Relaxed surfaces of Tl3Zr6N4 (P63/mmc)

Miller indices refer to the conventional cell with roughly a = 3.3 Å, c = 46.3 Å. A slab's termination, or an adsorbate's site, needn't be the most stable one. Unless it was free, the lattice is the bulk crystal's, which may come from another functional.

A (0001) slab (8 N, 6 Tl and 12 Zr atoms), relaxed in r2SCAN with the first 20 atoms held:
26
Lattice="3.287 0 0 -1.6435 2.8466 0 0 0 58.4374" pbc="T T F"
Zr 1.643 0.949 12.609
N 0 0 13.924
Zr 0 1.898 15.181
Tl 1.643 0.949 17.676
Zr 0 1.898 20.171
N 0 0 21.428
Zr 1.643 0.949 22.743
N 0 1.898 24.054
Zr 0 0 25.305
Tl 1.643 0.949 27.852
Tl 0 1.898 30.585
Zr 0 0 33.132
N 1.643 0.949 34.383
Zr 0 1.898 35.694
N 0 0 37.009
Zr 1.643 0.949 38.266
Tl 0 1.898 40.761
Zr 1.643 0.949 43.256
N 0 0 44.513
Zr 0 1.898 45.828
Tl 1.643 0.949 7.442
Zr 0 0 10.013
N 0 1.898 11.312
N 1.643 0.949 47.125
Zr 0 0 48.424
Tl 0 1.898 50.996
